Relaxed crystal structures

LiAu2In (Fm-3m), relaxed in r2SCAN:
{"group": "Fm-3m", "cell": {"a": 6.549}, "sites": [["In", "4a", 0, 0, 0], ["Li", "4b", 0.5, 0.5, 0.5], ["Au", "8c", 0.25, 0.25, 0.25]]}

Li4Au2InSn (P-4m2), relaxed in r2SCAN:
{"group": "P-4m2", "cell": {"a": 4.58, "c": 6.484}, "sites": [["Li", "1a", 0, 0, 0], ["Li", "1c", 0.5, 0.5, 0.5], ["In", "1d", 0, 0, 0.5], ["Sn", "1b", 0.5, 0.5, 0], ["Au", "2g", 0, 0.5, 0.2495], ["Li", "2g", 0, 0.5, 0.7499]]}

Li4Au2InGe (P-4m2), relaxed in r2SCAN:
{"group": "P-4m2", "cell": {"a": 4.413, "c": 6.503}, "sites": [["Li", "1a", 0, 0, 0], ["Li", "1c", 0.5, 0.5, 0.5], ["In", "1d", 0, 0, 0.5], ["Ge", "1b", 0.5, 0.5, 0], ["Au", "2g", 0, 0.5, 0.232], ["Li", "2g", 0, 0.5, 0.7743]]}

Li6Au3In2Sb (I-4m2), relaxed in r2SCAN:
{"group": "I-4m2", "cell": {"a": 4.551, "c": 19.872}, "sites": [["Sb", "2a", 0, 0, 0], ["In", "4e", 0, 0, 0.331], ["Au", "4f", 0, 0.5, 0.0872], ["Au", "2d", 0, 0.5, 0.75], ["Li", "2b", 0, 0, 0.5], ["Li", "4e", 0, 0, 0.1672], ["Li", "2c", 0, 0.5, 0.25], ["Li", "4f", 0, 0.5, 0.5846]]}

Li4Au2InSn (I-42d), relaxed in r2SCAN:
{"group": "I-42d", "cell": {"a": 6.524, "c": 12.783}, "sites": [["In", "4a", 0, 0, 0], ["Sn", "4b", 0, 0, 0.5], ["Au", "8d", 0.2493, 0.25, 0.125], ["Li", "8d", 0.7512, 0.25, 0.125], ["Li", "8c", 0, 0, 0.2496]]}

Li4Au2InSn (R3m), relaxed in r2SCAN:
{"group": "R3m", "cell": {"a": 4.58, "c": 22.472}, "sites": [["In", "3a", 0, 0, 0], ["Sn", "3a", 0, 0, 0.4997], ["Au", "3a", 0, 0, 0.1249], ["Au", "3a", 0, 0, 0.6244], ["Li", "3a", 0, 0, 0.249], ["Li", "3a", 0, 0, 0.7503], ["Li", "3a", 0, 0, 0.3751], ["Li", "3a", 0, 0, 0.8745]]}
